Relaxed structures: P63/mmc Zr2InN(0001) on P6/mmm NdGa2(10-11)

8 cells of Zr2InN(0001) on 3 of NdGa2(10-11), with [1-540] along [1-10-1]; the film is strained by −0.8% and −3.4% in the plane and +1.5% along its normal. The learned potential PET-MAD placed the film on the substrate, for up to three pairs of terminations. DFT then relaxed up to 6 Å on each side of the interface, with the rest of the substrate held and the rest of the film rigid, and the same atoms of each slab alone.

The interface (30 Ga, 16 In, 16 N, 15 Nd and 32 Zr atoms), relaxed in r2SCAN+rVV10:
109
Lattice="-6.348 -5.6444 0 6.348 -5.6444 0 0 0 40.32" pbc="T T F"
Ga 2.11 -7.45 6.646
Ga -2.123 -7.45 6.646
Ga -0.006 -1.806 6.646
Nd -0.005 -9.616 6.867
Nd -2.121 -3.972 6.867
Nd 2.111 -3.972 6.867
Ga -4.238 -6.411 7.375
Ga -0.006 -6.411 7.375
Ga 4.226 -6.411 7.375
Ga -4.237 -4.625 9.165
Ga -0.006 -4.625 9.165
Ga 4.226 -4.625 9.165
Nd -2.11 -7.082 9.848
Nd 2.122 -7.082 9.848
Nd 0.006 -1.438 9.848
Ga -0.005 -9.526 10.204
Ga -2.122 -3.882 10.204
Ga 2.11 -3.882 10.204
Ga 0 -7.978 12.149
Ga -2.116 -2.334 12.149
Ga 2.116 -2.334 12.149
Nd -4.232 -4.76 12.614
Nd 0 -4.76 12.614
Nd 4.232 -4.76 12.614
Ga -2.116 -7.185 13.078
Ga 2.116 -7.185 13.078
Ga 0 -1.541 13.078
Ga 0.041 -11.246 14.918
Ga 2.076 -5.602 14.919
Ga -2.115 -5.656 14.963
Nd 0.002 -8.04 15.414
Nd 2.115 -2.395 15.415
Nd -2.116 -2.399 15.525
Ga 4.233 -4.843 15.766
Ga -4.194 -4.716 15.889
Ga -0.036 -4.715 15.89
Ga -2.115 -9.016 17.668
Nd -2.115 -5.85 18.044
Nd -6.234 -5.64 18.018
Nd 2.004 -5.641 18.018
Ga 2.254 -9.042 18.276
Ga -0.135 -3.398 18.279
Ga -0.084 -8.102 18.745
Ga 2.204 -2.457 18.745
Ga -2.114 -1.949 18.683
Zr -2.111 -9.395 20.768
Zr -2.111 -3.816 20.94
Zr 1.061 -9.464 20.961
Zr -3.723 -6.586 21.027
Zr -0.5 -6.585 21.026
Zr 2.685 -6.65 21.026
Zr 1.064 -3.82 20.962
Zr -0.559 -1.006 21.025
N -0.539 -10.363 22.228
N -2.111 -7.572 22.202
N 2.665 -4.718 22.228
N 1.07 -7.58 22.257
N -3.693 -4.711 22.274
N -0.53 -4.711 22.274
N -2.111 -1.935 22.314
N 1.055 -1.935 22.257
Zr -0.533 -8.502 23.488
Zr 2.647 -8.496 23.535
Zr -5.286 -5.674 23.528
Zr -2.111 -5.669 23.531
Zr 1.063 -5.674 23.528
Zr 4.237 -5.645 23.503
Zr -0.521 -2.851 23.535
Zr 2.658 -2.858 23.489
In 1.063 -9.472 26.022
In -3.698 -6.649 26.022
In -0.524 -6.649 26.022
In 2.65 -6.649 26.022
In -2.111 -3.827 26.022
In 1.063 -3.827 26.022
In 4.237 -3.827 26.022
In -0.524 -1.005 26.022
Zr -0.524 -8.511 28.517
Zr 2.65 -8.511 28.517
Zr -5.285 -5.689 28.517
Zr -2.111 -5.689 28.517
Zr 1.063 -5.689 28.517
Zr 4.237 -5.689 28.517
Zr -0.524 -2.866 28.517
Zr 2.65 -2.866 28.517
N -0.524 -10.393 29.81
N -2.111 -7.57 29.81
N 1.063 -7.57 29.81
N -3.698 -4.748 29.81
N -0.524 -4.748 29.81
N 2.65 -4.748 29.81
N -2.111 -1.926 29.81
N 1.063 -1.926 29.81
Zr 1.061 -9.448 31.065
Zr -3.7 -6.626 31.065
Zr -0.526 -6.626 31.065
Zr 2.648 -6.626 31.065
Zr -2.113 -3.804 31.065
Zr 1.061 -3.804 31.065
Zr 4.235 -3.804 31.065
Zr -0.526 -0.982 31.065
In -0.529 -8.508 33.596
In 2.645 -8.508 33.596
In -5.29 -5.685 33.596
In -2.116 -5.685 33.596
In 1.058 -5.685 33.596
In 4.232 -5.685 33.596
In -0.529 -2.863 33.596
In 2.645 -2.863 33.596

The strained slab of P63/mmc Zr2InN(0001) alone (16 In, 16 N and 32 Zr atoms), relaxed in r2SCAN+rVV10:
64
Lattice="-6.348 -5.6444 0 6.348 -5.6444 0 0 0 25.92" pbc="T T F"
Zr 1.067 -9.456 6.668
Zr -3.694 -6.633 6.668
Zr -0.52 -6.633 6.668
Zr 2.654 -6.633 6.668
Zr -2.107 -3.811 6.668
Zr 1.067 -3.811 6.668
Zr 4.241 -3.811 6.668
Zr -0.52 -0.989 6.668
N -0.52 -10.373 7.946
N -2.107 -7.55 7.947
N 1.067 -7.55 7.947
N -3.694 -4.728 7.946
N -0.52 -4.728 7.946
N 2.654 -4.728 7.947
N -2.107 -1.906 7.946
N 1.067 -1.906 7.946
Zr -0.52 -8.486 9.182
Zr 2.654 -8.486 9.182
Zr -5.281 -5.664 9.182
Zr -2.107 -5.664 9.182
Zr 1.067 -5.664 9.182
Zr 4.241 -5.664 9.182
Zr -0.52 -2.842 9.182
Zr 2.654 -2.841 9.182
In 1.067 -9.452 11.687
In -3.694 -6.63 11.687
In -0.52 -6.63 11.687
In 2.654 -6.63 11.687
In -2.107 -3.808 11.687
In 1.067 -3.808 11.687
In 4.241 -3.808 11.687
In -0.52 -0.986 11.687
Zr -0.52 -8.492 14.182
Zr 2.654 -8.492 14.182
Zr -5.281 -5.67 14.182
Zr -2.107 -5.67 14.182
Zr 1.067 -5.67 14.182
Zr 4.241 -5.67 14.182
Zr -0.52 -2.847 14.182
Zr 2.654 -2.847 14.182
N -0.52 -10.373 15.475
N -2.107 -7.551 15.475
N 1.067 -7.551 15.475
N -3.694 -4.729 15.475
N -0.52 -4.729 15.475
N 2.654 -4.729 15.475
N -2.107 -1.907 15.475
N 1.067 -1.907 15.475
Zr 1.065 -9.429 16.73
Zr -3.696 -6.607 16.73
Zr -0.522 -6.607 16.73
Zr 2.652 -6.607 16.73
Zr -2.109 -3.785 16.73
Zr 1.065 -3.785 16.73
Zr 4.239 -3.785 16.73
Zr -0.522 -0.963 16.73
In -0.525 -8.488 19.261
In 2.649 -8.488 19.261
In -5.286 -5.666 19.261
In -2.112 -5.666 19.261
In 1.062 -5.666 19.261
In 4.236 -5.666 19.261
In -0.525 -2.844 19.261
In 2.649 -2.844 19.261

The interface (30 Ga, 16 In, 16 N, 15 Nd and 32 Zr atoms), relaxed in r2SCAN+rVV10:
109
Lattice="-6.348 -5.6444 0 6.348 -5.6444 0 0 0 40.32" pbc="T T F"
Ga 2.11 -7.45 6.707
Ga -2.123 -7.45 6.707
Ga -0.006 -1.806 6.707
Nd -0.005 -9.616 6.928
Nd -2.121 -3.972 6.928
Nd 2.111 -3.972 6.928
Ga -4.238 -6.411 7.437
Ga -0.006 -6.411 7.437
Ga 4.226 -6.411 7.437
Ga -4.237 -4.625 9.227
Ga -0.006 -4.625 9.227
Ga 4.226 -4.625 9.227
Nd -2.11 -7.082 9.909
Nd 2.122 -7.082 9.909
Nd 0.006 -1.438 9.909
Ga -0.005 -9.526 10.266
Ga -2.122 -3.882 10.266
Ga 2.11 -3.882 10.266
Ga 0 -7.978 12.211
Ga -2.116 -2.334 12.211
Ga 2.116 -2.334 12.211
Nd -4.232 -4.76 12.675
Nd 0 -4.76 12.675
Nd 4.232 -4.76 12.675
Ga -2.116 -7.185 13.14
Ga 2.116 -7.185 13.14
Ga 0 -1.541 13.14
Ga -0.002 -11.211 14.981
Ga -2.118 -5.611 14.984
Ga 2.119 -5.588 14.984
Nd 0 -7.998 15.491
Nd -2.115 -2.382 15.461
Nd 2.112 -2.361 15.485
Ga -4.224 -4.788 15.915
Ga -0.005 -4.777 15.877
Ga 4.229 -4.832 15.968
Ga -2.101 -8.785 17.751
Ga 2.104 -8.846 17.823
Ga -0.005 -3.266 17.854
Nd -2.118 -5.568 18.117
Nd -6.308 -5.617 18.177
Nd 2.076 -5.584 18.163
Ga -2.121 -2.183 18.53
Ga 2.139 -2.263 18.677
Ga -0.021 -7.858 18.784
In -0.252 -4.05 20.737
In -3.432 -3.984 20.826
In 4.497 -6.7 20.935
In 2.901 -3.963 20.942
In -0.256 -9.627 21.003
In -1.819 -6.855 21.008
In -4.986 -6.756 20.997
In 1.328 -6.829 21.035
Zr 2.939 -7.811 23.434
Zr -1.834 -4.984 23.424
Zr 1.316 -4.977 23.44
Zr 4.498 -4.976 23.444
Zr -0.262 -2.172 23.416
Zr -3.434 -7.802 23.463
Zr -0.251 -7.803 23.491
Zr -4.995 -4.972 23.451
N -1.845 -8.746 24.727
N 1.345 -8.738 24.725
N -3.417 -5.905 24.735
N -0.258 -5.901 24.738
N 2.912 -5.911 24.728
N -1.836 -3.102 24.726
N 1.327 -3.093 24.723
N -0.251 -0.272 24.72
Zr -0.253 -9.669 25.994
Zr -1.84 -6.847 25.994
Zr 1.334 -6.847 25.994
Zr 4.508 -6.847 25.994
Zr -3.427 -4.025 25.994
Zr -0.253 -4.025 25.994
Zr 2.921 -4.025 25.994
Zr 1.334 -1.203 25.994
In -3.427 -7.807 28.491
In -0.253 -7.806 28.491
In 2.921 -7.807 28.491
In -5.014 -4.984 28.491
In -1.84 -4.984 28.491
In 1.334 -4.984 28.491
In 4.508 -4.984 28.491
In -0.253 -2.162 28.491
Zr -0.249 -9.659 30.98
Zr -1.836 -6.837 30.98
Zr 1.338 -6.837 30.98
Zr 4.512 -6.837 30.98
Zr -3.423 -4.015 30.98
Zr -0.249 -4.015 30.98
Zr 2.925 -4.015 30.98
Zr 1.338 -1.193 30.98
N -1.834 -8.718 32.205
N 1.34 -8.718 32.205
N -3.421 -5.895 32.205
N -0.247 -5.895 32.205
N 2.927 -5.895 32.205
N -1.834 -3.073 32.205
N 1.34 -3.073 32.205
N -0.247 -0.251 32.205
Zr -3.418 -7.785 33.517
Zr -0.244 -7.785 33.517
Zr 2.93 -7.785 33.517
Zr -5.005 -4.962 33.517
Zr -1.831 -4.962 33.517
Zr 1.343 -4.962 33.517
Zr 4.517 -4.962 33.517
Zr -0.244 -2.14 33.517

The strained slab of P63/mmc Zr2InN(0001) alone (16 In, 16 N and 32 Zr atoms), relaxed in r2SCAN+rVV10:
64
Lattice="-6.348 -5.6444 0 6.348 -5.6444 0 0 0 25.92" pbc="T T F"
In -0.255 -9.692 6.677
In -1.842 -6.87 6.677
In 1.331 -6.87 6.677
In 4.505 -6.87 6.677
In -3.43 -4.048 6.677
In -0.255 -4.048 6.677
In 2.918 -4.048 6.677
In 1.331 -1.225 6.677
Zr -3.429 -7.829 9.188
Zr -0.255 -7.829 9.188
Zr 2.919 -7.829 9.188
Zr -5.016 -5.007 9.188
Zr -1.842 -5.007 9.188
Zr 1.332 -5.007 9.188
Zr 4.506 -5.007 9.188
Zr -0.255 -2.185 9.188
N -1.842 -8.764 10.481
N 1.332 -8.764 10.481
N -3.429 -5.942 10.481
N -0.255 -5.942 10.481
N 2.919 -5.942 10.481
N -1.842 -3.119 10.481
N 1.332 -3.119 10.481
N -0.255 -0.297 10.481
Zr -0.255 -9.702 11.738
Zr -1.842 -6.88 11.738
Zr 1.332 -6.88 11.738
Zr 4.506 -6.88 11.738
Zr -3.429 -4.057 11.738
Zr -0.255 -4.057 11.738
Zr 2.919 -4.057 11.738
Zr 1.332 -1.235 11.738
In -3.428 -7.839 14.235
In -0.254 -7.839 14.235
In 2.92 -7.839 14.235
In -5.015 -5.017 14.235
In -1.841 -5.017 14.235
In 1.333 -5.017 14.235
In 4.507 -5.017 14.235
In -0.254 -2.195 14.235
Zr -0.25 -9.692 16.724
Zr -1.837 -6.87 16.724
Zr 1.337 -6.87 16.724
Zr 4.511 -6.87 16.724
Zr -3.424 -4.048 16.724
Zr -0.25 -4.048 16.724
Zr 2.924 -4.048 16.724
Zr 1.337 -1.225 16.724
N -1.835 -8.75 17.949
N 1.339 -8.75 17.949
N -3.422 -5.928 17.949
N -0.248 -5.928 17.949
N 2.926 -5.928 17.949
N -1.835 -3.106 17.949
N 1.339 -3.106 17.949
N -0.248 -0.284 17.949
Zr -3.42 -7.817 19.26
Zr -0.246 -7.817 19.26
Zr 2.928 -7.817 19.26
Zr -5.007 -4.995 19.26
Zr -1.833 -4.995 19.26
Zr 1.341 -4.995 19.26
Zr 4.515 -4.995 19.26
Zr -0.246 -2.173 19.26
